Relaxed crystal structures

MoNiP2 (P63/mmc), relaxed in r2SCAN:
{"group": "P6_3/mmc", "cell": {"a": 3.243, "c": 12.05}, "sites": [["Ni", "2a", 0, 0, 0], ["Mo", "2c", "1/3", "2/3", 0.25], ["P", "4f", "1/3", "2/3", 0.6166]]}

MoReB2 (Amm2), relaxed in r2SCAN:
{"group": "Amm2", "cell": {"a": 3.047, "b": 3.098, "c": 8.578}, "sites": [["Re", "2a", 0, 0, 0.146], ["Mo", "2b", 0.5, 0, 0.8639], ["B", "2a", 0, 0, 0.4437], ["B", "2b", 0.5, 0, 0.5665]]}

TaMoB2 (Amm2), relaxed in r2SCANh:
{"group": "Amm2", "cell": {"a": 3.119, "b": 3.21, "c": 8.542}, "sites": [["Ta", "2a", 0, 0, 0.146], ["Mo", "2b", 0.5, 0, 0.8557], ["B", "2a", 0, 0, 0.4393], ["B", "2b", 0.5, 0, 0.559]]}
